Relaxed structures: amorphous Hf50Si41La9 oxide

A learned potential made each cell by melting and quenching, and DFT then relaxed it at 0 K.

A cell of the glass, with its volume free (Hf17La4O68Si14), relaxed in r2SCAN+rVV10:
103
Lattice="11.0576 0 0 0 11.0576 0 0 0 11.0576" pbc="T T T"
O 2.336 6.804 0.225
O 8.154 5.161 0.292
O 10.238 10.949 0.41
O 1.964 9.414 0.537
O 4.502 10.672 0.508
O 2.524 1.259 0.938
O 6.194 6.92 0.858
Hf 5.846 9.077 0.93
Hf 0.346 1.294 1.091
O 9.63 2.551 1.134
O 5.04 2.146 1.165
Si 4.042 0.898 1.367
Si 7.515 6.152 1.385
Si 10.247 7.356 1.41
O 1.458 4.145 1.458
O 8.631 7.349 1.617
O 7.72 10.212 1.575
O 3.88 5.128 1.823
O 10.939 8.68 1.998
Si 1.346 9.348 2.09
O 10.873 6.063 2.167
Si 2.623 4.428 2.544
O 1.184 10.882 2.573
O 7.149 5.32 2.738
O 5.354 9.222 2.812
O 3.994 0.605 2.946
O 0.418 2.154 2.977
O 2.344 8.501 3.031
O 9.275 0.67 3.089
Hf 9.602 2.671 3.147
Si 8.329 10.422 3.114
O 2.936 3.155 3.485
O 1.943 5.61 3.622
Si 0.249 5.683 3.699
Hf 2.118 1.374 3.75
O 8.938 9.142 3.895
O 10.415 4.376 4.044
O 5.021 6.464 4.075
O 7.091 10.917 4.13
Si 6.474 5.748 4.176
Hf 3.351 7.408 4.332
Hf 4.994 10.532 4.295
O 10.946 6.925 4.672
O 8.457 2.673 4.801
O 7.584 6.676 4.888
O 6.198 4.371 5.006
O 3.212 0.277 5.124
O 4.192 8.968 5.309
Hf 9.085 7.838 5.406
O 1.145 1.386 5.579
O 5.541 0.891 5.694
Hf 7.628 1.122 5.749
O 2.604 7.219 6.245
O 0.951 4.815 6.282
Si 2.246 0.539 6.407
O 9.415 0.589 6.377
La 9.75 3.849 6.545
Si 6.005 4.053 6.578
O 10.775 8.595 6.66
Hf 0.641 6.682 6.824
O 8.175 9.041 6.791
O 9.642 6.254 6.861
O 6.931 2.758 6.982
O 4.574 3.444 7.038
O 2.114 10.122 7.044
O 6.381 5.439 7.333
Hf 3.558 8.772 7.331
O 5.495 8.025 7.377
Hf 9.938 10.159 7.506
O 2.994 1.427 7.581
Hf 5.22 1.401 7.618
O 7.029 0.365 7.734
O 0.221 2.776 7.945
La 2.361 3.959 7.917
O 4.706 10.373 8.101
Si 5.866 6.671 8.24
Hf 6.792 9.492 8.325
O 0.321 0.148 8.496
O 8.583 4.271 8.643
O 0.859 6.095 8.7
Si 10.956 1.635 9.015
O 4.518 6.26 8.999
O 7.074 7.368 9.086
La 9.231 6.411 9.2
O 2.621 8.717 9.213
O 8.863 9.845 9.178
O 9.401 1.604 9.518
O 4.787 1.828 9.597
La 2.726 0.151 9.69
O 2.778 4.549 10.145
O 0.933 1.825 10.256
O 10.52 4.286 10.321
O 6.706 9.944 10.31
Hf 8.727 3.447 10.427
O 5.643 4.161 10.644
Hf 8.409 0.055 10.737
O 7.199 1.94 10.754
Si 5.656 2.556 10.781
Si 2.759 8.246 10.757
Hf 1.021 5.285 10.884
O 10.682 7.056 10.947
Hf 4.339 5.7 11.002
O 4.335 8.088 11.053

A cell of the glass, with its volume free (Hf17La2O65Si14), relaxed in r2SCAN+rVV10:
98
Lattice="10.8302 0 0 0 10.8302 0 0 0 10.8302" pbc="T T T"
O 4.677 1.89 0.031
O 6.001 10.047 0.135
Hf 1.039 2.059 0.317
Hf 2.12 5.504 0.253
Si 6.982 0.494 0.375
O 0.06 5.122 0.424
O 8.086 5.925 0.417
O 4.214 5.352 0.473
O 8.493 0.145 0.755
O 0.29 0.214 0.938
O 2.213 7.357 0.939
O 9.873 8.445 1.157
La 3.83 8.726 1.296
O 8.741 3.737 1.545
Si 4.828 1.841 1.613
O 6.411 1.218 1.766
O 6.417 5.223 1.944
O 3.813 0.702 2.17
Si 8.049 5.044 2.177
O 1.155 2.542 2.3
O 4.574 3.201 2.336
O 2.293 4.94 2.395
Hf 4.456 5.16 2.623
O 9.147 6.234 2.602
O 4.866 7.221 2.724
O 7.189 9.4 2.673
Hf 8.897 8.361 2.936
Hf 0.185 0.492 2.984
O 1.907 10.289 3.216
O 9.291 1.756 3.265
Si 1.416 3.881 3.308
Hf 7.711 0.571 3.529
O 9.531 10.124 3.547
Si 3.367 0.039 3.64
O 4.449 9.664 3.664
O 10.773 4.301 3.906
O 7.883 4.504 3.89
Hf 5.932 8.334 4.088
O 7.667 7.332 4.202
O 6.666 2.201 4.27
O 5.196 4.597 4.432
O 0.607 1.499 4.648
O 2.317 3.642 4.643
O 10.577 7.524 4.555
Si 6.584 3.761 4.684
Hf 9.241 5.982 4.823
O 3.395 1.015 4.897
Hf 9.835 2.774 5.029
O 7.095 10.079 5.125
O 2.295 8.188 5.294
O 4.89 7.261 5.451
Si 0.702 8.268 5.678
O 8.611 1.162 5.758
O 0.133 9.761 5.823
Hf 2.116 2.119 5.97
O 9.39 4.409 6.11
Si 3.637 7.977 6.226
O 6.764 4.128 6.261
Si 7.568 0.057 6.479
O 8.485 6.733 6.486
O 4.211 9.469 6.559
O 0.062 2.325 6.769
La 4.567 5.02 6.919
Hf 10.412 0.357 7.037
O 6.135 0.505 7.122
O 0.627 7.553 7.148
O 1.771 0.454 7.249
O 3.041 3.138 7.442
O 3.357 6.949 7.418
Hf 8.106 5.175 7.564
O 8.61 10.358 7.589
Si 5.032 10.27 7.688
O 3.914 0.256 8.541
O 5.373 2.995 8.496
O 8.164 3.205 8.517
O 5.875 9.157 8.518
O 6.326 5.621 8.601
Si 1.25 7.683 8.642
Si 1.954 10.62 8.72
O 2.237 9.017 8.876
O 0.181 10.618 8.941
O 9.354 5.545 9.139
Hf 3.616 2.261 9.215
Si 6.778 2.734 9.224
O 1.7 6.291 9.308
O 10.768 8.134 9.591
O 7.033 1.232 9.773
O 2.181 0.854 9.965
O 8.145 8.736 9.983
Si 6.538 8.837 9.957
O 10.277 2.41 10.185
O 2.348 3.433 10.37
Hf 9.075 3.919 10.424
O 6.894 3.694 10.544
Hf 9.843 9.889 10.515
Hf 6.097 5.63 10.626
O 5.725 7.619 10.645
Hf 9.871 6.751 10.777

A cell of the glass, with its volume free (Hf17La4O68Si14), relaxed in r2SCAN+rVV10:
103
Lattice="11.206 0 0 0 11.206 0 0 0 11.206" pbc="T T T"
O 1.575 0.12 0.155
O 9.135 5.308 0.248
Si 8.62 11.18 0.212
Hf 5.336 3.154 0.307
O 3.821 1.828 0.556
O 8.783 1.535 0.749
O 1.822 6.142 0.658
La 4.069 6.468 0.757
O 6.367 6.678 0.824
O 7.137 3.996 1.001
La 11.19 1.16 1.589
O 8.511 10.277 1.56
Hf 8.529 6.602 1.758
O 3.46 8.443 1.839
O 5.797 9.929 1.802
O 4.377 4.286 1.87
O 5.866 2.141 2.197
La 0.916 8.211 2.287
Si 7.28 9.742 2.424
O 10.216 7.108 2.486
Hf 4 1.431 2.615
O 7.537 8.166 2.73
Si 4.461 9.42 2.675
O 0.334 10.447 2.764
O 2.096 2.072 2.93
Hf 7.187 3.584 2.982
O 3.654 10.782 2.964
O 9.167 3.211 3.205
O 4.738 6.372 3.202
O 7.568 5.65 3.269
Si 4.402 4.819 3.437
O 7.437 10.436 3.873
O 9.976 0.909 4.035
O 5.128 8.774 4
O 5.672 4.164 4.246
O 3.068 4.54 4.237
Hf 6.311 7.205 4.236
Si 9.106 2.191 4.494
O 4.265 2.002 4.628
O 7.435 2.176 4.631
O 1.552 9.16 4.674
Hf 0.153 10.728 4.718
Hf 2.346 2.757 4.822
O 1.254 6.614 5.089
O 9.811 9.418 5.095
Si 8.198 9.79 5.123
O 1.317 1.035 5.443
O 0.767 3.886 5.394
O 7.751 8.287 5.593
Si 1.552 8.048 5.835
Hf 5.817 2.695 5.895
O 9.631 2.716 5.932
O 5.78 6.598 6.02
Si 0.851 5.343 6.057
O 8.042 11.01 6.182
O 10.492 5.736 6.463
O 7.287 4.039 6.696
O 2.874 7.86 6.734
O 10.626 0.221 6.887
Hf 9.593 7.809 6.858
O 0.35 8.433 6.853
O 2.604 2.692 7.042
O 4.857 4.12 7.106
Hf 9.229 4.225 7.161
Hf 0.835 1.697 7.307
O 5.675 1.513 7.389
O 1.833 5.307 7.362
Si 9.113 11.092 7.39
O 8.326 6.227 7.508
Hf 6.212 5.645 7.565
O 9.25 9.567 7.954
O 10.966 3.263 8.22
Hf 3.275 4.234 8.28
Si 3.186 7.493 8.27
O 6.14 10.046 8.345
O 8.554 1 8.405
O 4.235 6.265 8.419
O 1.546 0.439 8.626
O 10.208 7.452 8.765
O 3.663 8.931 8.849
Hf 6.631 0.746 8.943
O 8.736 4.249 9.143
O 1.983 7.185 9.35
O 6.824 6.552 9.438
La 0.111 9.593 9.388
Si 4.981 9.691 9.372
O 1.881 3.058 9.668
Si 0.341 3.661 9.73
Hf 8.943 6.289 9.655
O 0.24 5.301 9.892
O 4.456 11.173 9.872
O 4.328 4.176 10.105
Hf 2.732 1.029 10.21
O 6.735 2.454 10.182
O 5.522 8.619 10.52
Si 1.017 6.613 10.558
O 7.313 10.944 10.569
Si 6.721 7.562 10.737
O 10.092 10.864 10.821
O 10.683 2.958 10.887
Hf 8.563 3.296 10.951
O 8.316 7.833 10.992
O 0.208 7.921 11.064

A cell of the glass, with its volume free (Hf17La2O65Si14), relaxed in r2SCAN+rVV10:
98
Lattice="10.9075 0 0 0 10.9075 0 0 0 10.9075" pbc="T T T"
Hf 5.874 5.269 0.122
Si 8.589 9.867 0.209
O 8.264 8.302 0.527
O 10.433 3.877 0.581
O 1.626 7.944 0.624
Hf 3.639 2.905 0.682
O 7.41 1.979 0.781
O 4.695 1.075 1.056
O 7.697 4.752 1.264
O 10.318 7.004 1.317
O 5.336 3.819 1.531
O 6.417 6.875 1.58
O 5.458 9.255 1.558
O 8.845 10.589 1.611
O 2.644 5.429 1.732
O 0.099 1.066 1.777
Hf 8.466 6.513 1.931
Si 0.644 7.902 1.925
Hf 0.073 2.995 2.217
O 2.369 2.607 2.315
Hf 7.148 3.103 2.334
O 0.139 9.368 2.391
Si 10.219 10.762 2.455
Hf 5.016 0.007 2.708
O 9.104 3.048 3.132
Si 1.941 5.616 3.201
O 1.292 7.133 3.181
Hf 6.022 8.079 3.218
O 0.714 4.509 3.42
O 3.259 0.354 3.489
O 5.911 1.707 3.505
O 8.062 7.885 3.458
Si 2.588 1.79 3.703
O 8.9 5.652 3.741
O 6.586 10.058 3.841
O 9.788 0.276 3.984
O 4.288 8.766 4.092
O 1.061 1.682 4.228
O 5.658 6.396 4.238
O 6.828 3.996 4.454
O 2.776 5.448 4.552
O 3.403 2.654 4.797
Si 10.691 1.111 5.071
Hf 8.937 4.041 5.084
Hf 8.942 7.13 5.215
Si 6.153 5.334 5.272
O 10.537 8.268 5.331
Hf 5.327 2.6 5.35
O 10.166 2.572 5.566
Si 3.831 9.035 5.633
O 2.212 9.321 5.737
Hf 6.818 10.434 5.735
O 10.045 5.439 5.966
O 7.289 8.434 6.002
O 7.28 1.503 6.062
La 1.498 4.42 6.063
O 4.899 10.231 6.098
O 0.111 0.121 6.25
O 5.165 4.477 6.214
O 7.41 5.873 6.178
Si 0.903 8.502 6.294
O 1.516 6.991 6.704
O 4.037 7.805 6.719
O 4.907 2.131 7.14
O 8.08 3.696 7.142
O 8.268 10.102 7.448
Si 7.928 2.105 7.507
Si 2.942 6.946 7.58
Si 7.656 8.602 7.645
O 3.262 5.374 7.676
O 0.333 8.971 7.764
O 9.358 1.564 7.909
O 2.466 2.908 7.943
O 8.736 7.392 7.852
Hf 10.356 10.839 8.145
Hf 4.387 3.669 8.278
Hf 7.842 5.478 8.33
O 6.988 1.768 8.743
O 6.422 8.54 8.658
O 1.026 0.797 8.909
O 0.162 3.326 8.886
O 6.179 4.519 9.049
O 2.529 7.498 9.045
Si 1.462 2.326 9.083
O 9.522 5.301 9.389
La 10.779 7.593 9.598
O 4.594 2.32 9.837
Si 10.75 4.425 10.014
O 7.23 6.486 10.038
O 9.752 9.894 9.99
O 1.034 5.536 10.072
Hf 6.188 1.219 10.42
O 3.89 4.63 10.38
O 7.099 10.292 10.541
O 1.949 2.601 10.595
O 4.696 7 10.729
Hf 6.288 8.25 10.709
Hf 2.782 6.368 10.803

A cell of the glass, with its volume free (Hf17La4O68Si14), relaxed in r2SCAN+rVV10:
103
Lattice="11.1615 0 0 0 11.1615 0 0 0 11.1615" pbc="T T T"
Hf 8.998 10.506 0.045
O 0.323 7.241 0.136
Hf 2.904 9.936 0.069
O 4.898 4.016 0.159
O 2.455 5.092 0.266
O 9.308 5.617 0.344
O 4.697 6.944 0.293
O 7.769 3.387 0.447
Hf 5.686 0.3 0.808
Hf 2.714 6.994 0.982
O 10.489 9.689 0.991
O 3.474 0.501 1.147
O 11.139 3.213 1.099
Si 0.113 1.597 1.157
O 9.743 1.036 1.28
O 7.506 10.779 1.531
Hf 6.244 3.823 1.566
La 6.133 8.048 1.639
O 2.023 8.853 1.581
O 2.793 3.004 1.817
O 7.174 5.774 1.9
Si 8.79 5.935 1.884
O 5.783 1.902 1.98
Hf 1.313 4.337 2.061
Hf 0.047 8.246 2.063
O 1.151 1.05 2.318
Si 2.767 1.469 2.262
O 1.16 6.335 2.275
O 9.243 7.427 2.345
O 5.14 10.146 2.607
O 3.954 6.638 2.665
Hf 8.463 0.773 2.954
O 9.566 5.048 2.972
O 7.905 2.815 3.34
O 5.156 4.323 3.352
O 9.432 10.372 3.627
O 3.429 1.335 3.766
O 0.455 3.674 3.76
Si 4.089 5.483 3.78
O 6.869 0.202 4.034
O 2.603 4.744 3.975
O 0.028 8.451 4.093
Si 5.753 10.17 4.107
Hf 9.552 3.63 4.389
O 9.744 1.55 4.548
O 5.998 8.59 4.452
La 5.8 2.304 4.609
La 9.712 6.854 5.001
Si 1.427 4.267 5.104
Hf 10.665 10.207 5.126
O 4.531 6.072 5.226
O 1.382 10.711 5.339
O 8.307 4.82 5.448
Hf 2.507 1.054 5.532
O 5.027 10.821 5.516
O 0.06 5.117 5.623
O 1.479 2.692 5.707
Si 9.233 1.565 6.166
O 7.669 2.066 6.16
Hf 5.727 7.471 6.257
O 7.47 10.229 6.326
O 7.771 7.657 6.402
O 9.907 8.837 6.419
O 2.358 4.761 6.519
O 9.901 2.989 6.593
O 5.347 3.493 6.62
O 9.843 0.209 6.703
Si 5.964 10.52 6.9
Si 8.396 9.056 6.979
O 3.591 1.258 7.136
Hf 7.4 4.064 7.123
Hf 4.203 5.071 7.203
O 6.218 5.732 7.168
O 4.11 7.117 7.509
O 5.448 9.13 7.535
O 6.067 0.569 7.924
La 0.488 3.837 7.911
O 1.069 1.455 8.391
O 8.544 4.856 8.507
O 8.203 9.21 8.572
O 7.238 2.734 8.935
Hf 3.122 1.35 8.99
Si 6.451 1.362 9.289
O 4.085 5.475 9.291
Si 11.097 1.078 9.504
O 10.175 2.431 9.484
O 2.854 3.31 9.512
O 9.443 7.244 9.518
O 6.604 7.287 9.501
Hf 4.607 7.551 9.459
O 2.644 10.714 9.495
O 10.119 10.99 9.605
O 10.913 5.048 9.743
Si 8.021 8.01 9.661
O 4.98 1.404 10.074
Hf 8.929 3.831 10.11
O 2.83 8.09 10.325
O 7.234 0.474 10.407
Si 3.605 4.409 10.465
Si 10.427 6.392 10.482
O 0.804 1.082 10.927
O 7.978 8.719 11.125
O 4.901 9.668 11.14

A cell of the glass, with its volume free (Hf17La2O65Si14), relaxed in r2SCAN+rVV10:
98
Lattice="10.8579 0 0 0 10.8579 0 0 0 10.8579" pbc="T T T"
Hf 9.462 8.263 0.146
La 5.292 8.66 0.064
Si 5.579 5.315 0.259
O 0.369 9.354 0.343
O 7.561 2.419 0.741
O 4.789 0.289 0.828
O 10.035 3.324 0.873
O 6.295 6.66 0.861
O 9.026 6.62 1.432
O 4.941 4.558 1.513
Si 8.896 2.483 1.682
Hf 1.849 8.753 1.696
O 8.383 9.129 1.724
O 9.326 0.906 1.912
O 3.125 7.271 2.032
O 3.014 10.265 2.347
O 5.885 8.837 2.418
Hf 7.213 7.304 2.494
Si 8.46 10.551 2.569
O 0.193 7.672 2.688
Si 10.012 6.398 2.756
Hf 5.032 10.7 2.762
O 2.362 4.456 2.894
Hf 3.888 5.645 2.862
O 6.997 0.269 3.009
O 8.554 3.105 3.137
O 10.709 5.002 3.137
O 0.72 10.134 3.175
Hf 1.903 0.836 3.409
O 4.142 1.549 3.607
O 5.889 6.314 3.56
O 0.844 2.51 3.666
Si 1.081 4.123 3.79
O 8.767 6.624 3.832
O 9.015 9.996 3.979
O 4.806 3.967 4.488
O 4.613 9.84 4.619
Hf 10.667 8.927 4.695
O 3.556 6.198 4.848
Si 4.849 2.391 4.865
O 6.426 2.011 5.128
Hf 8.191 3.041 5.058
O 2.1 8.603 5.144
O 2.351 0.322 5.229
O 1.362 4.573 5.361
Hf 5.542 5.589 5.442
O 0.117 6.982 5.372
Si 3.211 9.767 5.439
O 7.42 4.903 5.536
La 7.1 9.75 5.452
O 8.871 8.293 5.75
O 9.008 1.403 5.96
O 9.694 4.111 6.007
Hf 9.016 6.277 6.038
Hf 2.005 6.585 6.03
O 5.822 7.679 6.082
O 10.822 10.317 6.073
O 4.068 2.075 6.238
Si 10.359 0.852 6.683
O 0.755 1.931 6.77
O 3.617 10.09 6.987
Hf 0.396 3.97 7.245
O 3.394 7.566 7.183
Hf 2.752 1.19 7.416
O 5.046 5.664 7.425
Si 4.98 7.298 7.436
O 7.809 6.824 7.626
O 10.325 5.938 7.692
O 1.941 5.306 7.767
O 7.619 9.63 7.752
O 1.274 7.827 8.155
O 9.92 0.664 8.256
Si 8.076 8.178 8.41
O 2.702 2.856 8.479
O 1.498 10.558 8.47
Hf 2.852 9.026 8.623
Si 10.821 7.105 8.718
O 5.071 8.312 8.688
O 9.715 8.37 8.688
Hf 7.995 0.365 8.986
O 7.621 2.32 8.971
O 10.666 3.445 9.079
O 3.76 0.444 9.165
Hf 2.951 4.582 9.303
O 6.223 10.819 9.759
Hf 0.203 0.059 9.918
O 7.647 8.156 9.984
O 4.373 5.763 10.127
Si 4.923 0.858 10.18
O 5.282 2.448 10.172
Si 6.857 2.961 10.235
O 6.751 4.561 10.284
O 10.748 6.792 10.287
O 9.1 10.444 10.377
Si 0.36 3.229 10.59
O 2.908 8.829 10.629
O 1.638 4.242 10.727
O 0.857 1.664 10.781
